Relaxed surfaces of Rh5Ge3 (Pbam)

Miller indices refer to the conventional cell with roughly a = 5.5 Å, b = 10.5 Å, c = 3.9 Å. A slab's termination, or an adsorbate's site, needn't be the most stable one. Unless it was free, the lattice is the bulk crystal's, which may come from another functional.

A (041) slab (24 Ge and 40 Rh atoms), relaxed in r2SCAN:
64
Lattice="5.482 0 0 0 18.9462 0 0 0 21.5153" pbc="T T F"
Ge 0.512 6.625 7.239
Ge 2.229 16.098 7.239
Rh 0.855 2.04 7.333
Rh 1.886 11.513 7.333
Rh 4.674 4.328 7.404
Rh 3.549 13.801 7.404
Ge 2.553 9.143 7.465
Ge 0.188 18.616 7.465
Ge 3.261 2.286 7.573
Ge 4.962 11.759 7.573
Rh 0.082 9.116 7.65
Rh 2.659 18.589 7.65
Rh 1.919 4.71 7.779
Rh 0.822 14.183 7.779
Rh 3.692 7.01 7.868
Rh 4.531 16.483 7.868
Rh 4.621 0.953 9.302
Ge 0.515 3.329 9.338
Rh 3.602 10.426 9.302
Ge 2.226 12.802 9.338
Rh 3.586 3.587 9.739
Rh 1.831 8.155 9.705
Rh 4.637 13.061 9.739
Rh 0.91 17.628 9.705
Rh 1.888 1.3 9.836
Rh 0.019 5.769 9.823
Ge 2.659 5.856 9.753
Ge 4.836 8.244 9.818
Rh 0.853 10.773 9.836
Rh 2.722 15.243 9.823
Ge 0.082 15.33 9.753
Ge 3.387 17.717 9.818
Ge 0.646 0.105 11.697
Rh 5.463 2.58 11.693
Rh 3.594 7.05 11.68
Ge 2.095 9.578 11.697
Rh 2.76 12.053 11.693
Rh 4.629 16.523 11.68
Rh 3.651 0.195 11.81
Ge 2.823 2.493 11.762
Rh 1.896 4.762 11.777
Rh 4.572 9.668 11.81
Ge 5.4 11.966 11.762
Rh 0.845 14.235 11.777
Ge 4.967 5.02 12.177
Rh 0.861 7.396 12.213
Ge 3.256 14.494 12.177
Rh 1.88 16.869 12.213
Rh 1.79 1.34 13.647
Rh 0.951 10.813 13.647
Rh 3.563 3.639 13.736
Rh 4.66 13.112 13.736
Ge 2.221 6.064 13.943
Rh 2.823 8.707 13.865
Ge 0.52 15.537 13.943
Rh 5.4 18.18 13.865
Rh 0.808 4.022 14.111
Ge 5.294 8.68 14.05
Rh 1.933 13.495 14.111
Ge 2.929 18.153 14.05
Rh 4.627 6.31 14.182
Rh 3.596 15.783 14.182
Ge 4.97 1.724 14.276
Ge 3.253 11.197 14.276

A (041) slab with C added as an adsorbate (1 C, 24 Ge and 40 Rh atoms), relaxed in r2SCAN with the first 32 atoms held:
65
Lattice="5.482 0 0 0 18.9462 0 0 0 21.5153" pbc="T T F"
Ge 0.512 6.625 5.989
Ge 2.229 16.098 5.989
Rh 0.855 2.04 6.083
Rh 1.886 11.513 6.083
Rh 4.674 4.328 6.154
Ge 2.553 9.143 6.215
Rh 3.549 13.801 6.154
Ge 0.188 18.616 6.215
Ge 3.261 2.286 6.323
Ge 4.962 11.759 6.323
Rh 0.082 9.116 6.4
Rh 2.659 18.589 6.4
Rh 1.919 4.71 6.529
Rh 0.822 14.183 6.529
Rh 3.692 7.01 6.618
Rh 4.531 16.483 6.618
Rh 4.621 0.953 8.052
Ge 0.515 3.329 8.088
Rh 3.602 10.426 8.052
Ge 2.226 12.802 8.088
Rh 3.586 3.587 8.489
Ge 2.659 5.856 8.503
Rh 1.831 8.155 8.455
Rh 4.637 13.061 8.489
Ge 0.082 15.33 8.503
Rh 0.91 17.628 8.455
Rh 1.888 1.3 8.586
Rh 0.019 5.769 8.573
Ge 4.836 8.244 8.568
Rh 0.853 10.773 8.586
Rh 2.722 15.243 8.573
Ge 3.387 17.717 8.568
Ge 0.655 0.114 10.426
Rh 3.588 7.044 10.431
Ge 2.103 9.583 10.445
Rh 2.752 12.06 10.436
Rh 4.623 16.535 10.419
Ge 2.786 2.519 10.529
Rh 5.41 2.628 10.459
Ge 5.403 11.974 10.51
Rh 0.844 14.245 10.527
Rh 3.655 0.232 10.605
Rh 1.911 4.781 10.577
Rh 4.57 9.681 10.562
Ge 4.967 5.033 10.906
Ge 3.258 14.496 10.927
Rh 1.894 16.87 10.937
Rh 0.81 7.43 10.969
Rh 1.763 1.382 12.42
Rh 0.97 10.829 12.39
Rh 4.669 13.119 12.483
Rh 2.829 8.703 12.626
Rh 5.418 18.117 12.582
Rh 3.555 3.697 12.744
Ge 2.133 6.186 12.651
Ge 0.524 15.527 12.695
Ge 4.813 1.558 12.82
Ge 5.282 8.748 12.84
Ge 2.868 18.148 12.824
Rh 1.94 13.496 12.857
Rh 3.593 15.791 12.925
Rh 0.785 4.059 13.006
Rh 4.564 6.306 13.007
Ge 3.263 11.213 13.043
C 4.762 4.635 13.909

A (041) slab with C added as an adsorbate (1 C, 24 Ge and 40 Rh atoms), relaxed in r2SCAN with the first 32 atoms held:
65
Lattice="5.482 0 0 0 18.9462 0 0 0 21.5153" pbc="T T F"
Ge 0.512 6.625 5.989
Ge 2.229 16.098 5.989
Rh 0.855 2.04 6.083
Rh 1.886 11.513 6.083
Rh 4.674 4.328 6.154
Ge 2.553 9.143 6.215
Rh 3.549 13.801 6.154
Ge 0.188 18.616 6.215
Ge 3.261 2.286 6.323
Ge 4.962 11.759 6.323
Rh 0.082 9.116 6.4
Rh 2.659 18.589 6.4
Rh 1.919 4.71 6.529
Rh 0.822 14.183 6.529
Rh 3.692 7.01 6.618
Rh 4.531 16.483 6.618
Rh 4.621 0.953 8.052
Ge 0.515 3.329 8.088
Rh 3.602 10.426 8.052
Ge 2.226 12.802 8.088
Rh 3.586 3.587 8.489
Ge 2.659 5.856 8.503
Rh 1.831 8.155 8.455
Rh 4.637 13.061 8.489
Ge 0.082 15.33 8.503
Rh 0.91 17.628 8.455
Rh 1.888 1.3 8.586
Rh 0.019 5.769 8.573
Ge 4.836 8.244 8.568
Rh 0.853 10.773 8.586
Rh 2.722 15.243 8.573
Ge 3.387 17.717 8.568
Ge 0.643 0.132 10.437
Rh 5.476 2.599 10.437
Rh 3.59 7.079 10.422
Ge 2.179 9.57 10.368
Rh 4.652 16.562 10.427
Ge 2.819 2.512 10.511
Rh 1.904 4.786 10.531
Ge 5.471 12.013 10.526
Rh 2.74 12.065 10.469
Rh 3.65 0.223 10.557
Rh 4.647 9.718 10.609
Rh 0.849 14.293 10.587
Ge 4.967 5.033 10.925
Rh 0.838 7.387 10.938
Ge 3.272 14.529 10.915
Rh 1.913 16.926 10.938
Rh 1.791 1.372 12.401
Rh 3.555 3.656 12.485
Rh 2.724 8.689 12.564
Rh 0.837 10.881 12.64
Rh 4.509 12.986 12.625
Rh 5.406 18.24 12.621
Ge 2.198 6.054 12.703
Ge 0.583 15.761 12.7
Ge 5.267 8.636 12.806
Ge 2.944 18.201 12.812
Rh 0.796 4.026 12.861
Rh 4.602 6.301 12.935
Ge 3.237 11.011 12.934
Rh 3.654 15.837 12.913
Ge 4.972 1.765 13.056
Rh 1.8 13.649 13.099
C 0.562 12.449 13.682

A (041) slab with CH3 added as an adsorbate (1 C, 24 Ge, 3 H and 40 Rh atoms), relaxed in r2SCAN with the first 32 atoms held:
68
Lattice="5.482 0 0 0 18.9462 0 0 0 21.5153" pbc="T T F"
Ge 0.512 6.625 5.989
Ge 2.229 16.098 5.989
Rh 0.855 2.04 6.083
Rh 1.886 11.513 6.083
Rh 4.674 4.328 6.154
Ge 2.553 9.143 6.215
Rh 3.549 13.801 6.154
Ge 0.188 18.616 6.215
Ge 3.261 2.286 6.323
Ge 4.962 11.759 6.323
Rh 0.082 9.116 6.4
Rh 2.659 18.589 6.4
Rh 1.919 4.71 6.529
Rh 0.822 14.183 6.529
Rh 3.692 7.01 6.618
Rh 4.531 16.483 6.618
Rh 4.621 0.953 8.052
Ge 0.515 3.329 8.088
Rh 3.602 10.426 8.052
Ge 2.226 12.802 8.088
Rh 3.586 3.587 8.489
Ge 2.659 5.856 8.503
Rh 1.831 8.155 8.455
Rh 4.637 13.061 8.489
Ge 0.082 15.33 8.503
Rh 0.91 17.628 8.455
Rh 1.888 1.3 8.586
Rh 0.019 5.769 8.573
Ge 4.836 8.244 8.568
Rh 0.853 10.773 8.586
Rh 2.722 15.243 8.573
Ge 3.387 17.717 8.568
Ge 0.639 0.103 10.444
Rh 5.466 2.58 10.442
Rh 3.596 7.053 10.43
Ge 2.101 9.587 10.449
Rh 2.76 12.044 10.43
Ge 2.824 2.492 10.513
Rh 1.899 4.764 10.526
Ge 5.404 11.969 10.512
Rh 0.868 14.226 10.509
Rh 4.614 16.487 10.461
Rh 3.642 0.189 10.556
Rh 4.588 9.669 10.56
Ge 4.97 5.024 10.928
Rh 0.865 7.4 10.963
Ge 3.232 14.482 10.978
Rh 1.882 16.859 10.97
Rh 1.789 1.343 12.397
Rh 0.943 10.848 12.415
Rh 3.565 3.642 12.485
Rh 4.677 13.107 12.48
Rh 2.831 8.729 12.612
Ge 0.479 15.519 12.621
Rh 5.392 18.183 12.606
Ge 2.225 6.073 12.686
Ge 5.307 8.694 12.798
Ge 2.921 18.158 12.804
Rh 0.812 4.022 12.858
Rh 4.632 6.319 12.93
Ge 4.971 1.727 13.03
Ge 3.239 11.223 13.038
Rh 2.007 13.56 13.025
Rh 3.602 15.803 13.005
C 2.612 14.472 14.8
H 3.257 15.419 14.845
H 1.715 14.76 15.348
H 3.195 13.744 15.361

A (041) slab (24 Ge and 40 Rh atoms), relaxed in HSE06+D4 with the first 32 atoms held:
64
Lattice="5.482 0 0 0 18.9462 0 0 0 21.5153" pbc="T T F"
Ge 0.512 6.625 5.989
Ge 2.229 16.098 5.989
Rh 0.855 2.04 6.083
Rh 1.886 11.513 6.083
Rh 4.674 4.328 6.154
Ge 2.553 9.143 6.215
Rh 3.549 13.801 6.154
Ge 0.188 18.616 6.215
Ge 3.261 2.286 6.323
Ge 4.962 11.759 6.323
Rh 0.082 9.116 6.4
Rh 2.659 18.589 6.4
Rh 1.919 4.71 6.529
Rh 0.822 14.183 6.529
Rh 3.692 7.01 6.618
Rh 4.531 16.483 6.618
Rh 4.621 0.953 8.052
Ge 0.515 3.329 8.088
Rh 3.602 10.426 8.052
Ge 2.226 12.802 8.088
Rh 3.586 3.587 8.489
Ge 2.659 5.856 8.503
Rh 1.831 8.155 8.455
Rh 4.637 13.061 8.489
Ge 0.082 15.33 8.503
Rh 0.91 17.628 8.455
Rh 1.888 1.3 8.586
Rh 0.019 5.769 8.573
Ge 4.836 8.244 8.568
Rh 0.853 10.773 8.586
Rh 2.722 15.243 8.573
Ge 3.387 17.717 8.568
Ge 0.657 0.096 10.39
Rh 5.467 2.558 10.4
Rh 1.873 4.732 10.449
Rh 3.593 7.042 10.376
Ge 2.084 9.569 10.39
Rh 2.756 12.031 10.4
Rh 0.868 14.205 10.449
Rh 4.63 16.515 10.376
Rh 3.662 0.215 10.527
Ge 2.782 2.482 10.458
Rh 4.561 9.688 10.527
Ge 5.441 11.955 10.458
Ge 4.942 4.984 10.821
Ge 3.281 14.457 10.821
Rh 0.845 7.376 10.872
Rh 1.896 16.849 10.872
Rh 1.795 1.3 12.335
Rh 0.946 10.773 12.335
Rh 3.591 3.618 12.369
Rh 4.632 13.091 12.369
Ge 2.232 6.03 12.54
Rh 2.808 8.648 12.505
Ge 0.509 15.503 12.54
Rh 5.415 18.121 12.505
Ge 5.299 8.633 12.677
Ge 2.924 18.106 12.677
Ge 4.921 1.628 12.798
Rh 0.823 4.006 12.754
Rh 4.644 6.267 12.818
Ge 3.302 11.101 12.798
Rh 1.918 13.479 12.754
Rh 3.579 15.74 12.818

A (041) slab with C added as an adsorbate (1 C, 24 Ge and 40 Rh atoms), relaxed in HSE06+D4 with the first 32 atoms held:
65
Lattice="5.482 0 0 0 18.9462 0 0 0 21.5153" pbc="T T F"
Ge 0.512 6.625 5.989
Ge 2.229 16.098 5.989
Rh 0.855 2.04 6.083
Rh 1.886 11.513 6.083
Rh 4.674 4.328 6.154
Ge 2.553 9.143 6.215
Rh 3.549 13.801 6.154
Ge 0.188 18.616 6.215
Ge 3.261 2.286 6.323
Ge 4.962 11.759 6.323
Rh 0.082 9.116 6.4
Rh 2.659 18.589 6.4
Rh 1.919 4.71 6.529
Rh 0.822 14.183 6.529
Rh 3.692 7.01 6.618
Rh 4.531 16.483 6.618
Rh 4.621 0.953 8.052
Ge 0.515 3.329 8.088
Rh 3.602 10.426 8.052
Ge 2.226 12.802 8.088
Rh 3.586 3.587 8.489
Ge 2.659 5.856 8.503
Rh 1.831 8.155 8.455
Rh 4.637 13.061 8.489
Ge 0.082 15.33 8.503
Rh 0.91 17.628 8.455
Rh 1.888 1.3 8.586
Rh 0.019 5.769 8.573
Ge 4.836 8.244 8.568
Rh 0.853 10.773 8.586
Rh 2.722 15.243 8.573
Ge 3.387 17.717 8.568
Ge 0.658 0.115 10.365
Rh 5.416 2.601 10.395
Rh 3.589 7.031 10.377
Ge 2.092 9.571 10.387
Rh 2.755 12.033 10.397
Rh 0.866 14.215 10.449
Rh 4.626 16.528 10.372
Ge 2.766 2.518 10.48
Rh 1.868 4.764 10.509
Rh 4.561 9.699 10.524
Ge 5.443 11.964 10.457
Rh 3.655 0.246 10.551
Ge 4.906 4.972 10.804
Ge 3.278 14.465 10.828
Rh 0.793 7.415 10.882
Rh 1.906 16.86 10.858
Rh 1.769 1.347 12.338
Rh 0.963 10.787 12.326
Rh 4.641 13.101 12.365
Ge 2.121 6.145 12.524
Rh 2.813 8.642 12.516
Ge 0.514 15.512 12.539
Rh 5.422 18.108 12.477
Rh 3.514 3.701 12.638
Ge 4.804 1.541 12.673
Ge 5.273 8.706 12.721
Ge 2.87 18.121 12.701
Ge 3.307 11.122 12.808
Rh 1.926 13.494 12.755
Rh 3.58 15.762 12.817
Rh 0.732 3.989 12.9
Rh 4.572 6.26 12.891
C 4.755 4.606 13.769

A (041) slab with CH3 added as an adsorbate (1 C, 24 Ge, 3 H and 40 Rh atoms), relaxed in HSE06+D4 with the first 32 atoms held:
68
Lattice="5.482 0 0 0 18.9462 0 0 0 21.5153" pbc="T T F"
Ge 0.512 6.625 5.989
Ge 2.229 16.098 5.989
Rh 0.855 2.04 6.083
Rh 1.886 11.513 6.083
Rh 4.674 4.328 6.154
Ge 2.553 9.143 6.215
Rh 3.549 13.801 6.154
Ge 0.188 18.616 6.215
Ge 3.261 2.286 6.323
Ge 4.962 11.759 6.323
Rh 0.082 9.116 6.4
Rh 2.659 18.589 6.4
Rh 1.919 4.71 6.529
Rh 0.822 14.183 6.529
Rh 3.692 7.01 6.618
Rh 4.531 16.483 6.618
Rh 4.621 0.953 8.052
Ge 0.515 3.329 8.088
Rh 3.602 10.426 8.052
Ge 2.226 12.802 8.088
Rh 3.586 3.587 8.489
Ge 2.659 5.856 8.503
Rh 1.831 8.155 8.455
Rh 4.637 13.061 8.489
Ge 0.082 15.33 8.503
Rh 0.91 17.628 8.455
Rh 1.888 1.3 8.586
Rh 0.019 5.769 8.573
Ge 4.836 8.244 8.568
Rh 0.853 10.773 8.586
Rh 2.722 15.243 8.573
Ge 3.387 17.717 8.568
Ge 0.645 0.089 10.385
Rh 5.46 2.556 10.403
Rh 1.872 4.732 10.446
Rh 3.587 7.049 10.377
Ge 2.087 9.58 10.398
Rh 2.744 12.024 10.385
Rh 0.884 14.205 10.441
Rh 4.61 16.477 10.404
Rh 3.644 0.205 10.526
Ge 2.776 2.48 10.461
Rh 4.57 9.691 10.518
Ge 5.434 11.958 10.457
Ge 4.94 4.992 10.822
Rh 0.85 7.389 10.883
Ge 3.264 14.438 10.853
Rh 1.89 16.829 10.881
Rh 1.784 1.295 12.336
Rh 0.931 10.813 12.347
Rh 3.591 3.616 12.367
Rh 4.665 13.099 12.366
Ge 2.233 6.04 12.525
Rh 2.824 8.703 12.517
Ge 0.478 15.478 12.509
Rh 5.403 18.102 12.489
Rh 0.819 4.013 12.746
Ge 5.301 8.662 12.675
Ge 2.907 18.099 12.689
Ge 4.91 1.612 12.785
Rh 4.639 6.284 12.816
Ge 3.268 11.173 12.854
Rh 2.007 13.518 12.902
Rh 3.591 15.747 12.874
C 2.57 14.462 14.634
H 3.247 15.401 14.664
H 3.139 13.744 15.223
H 1.691 14.797 15.185
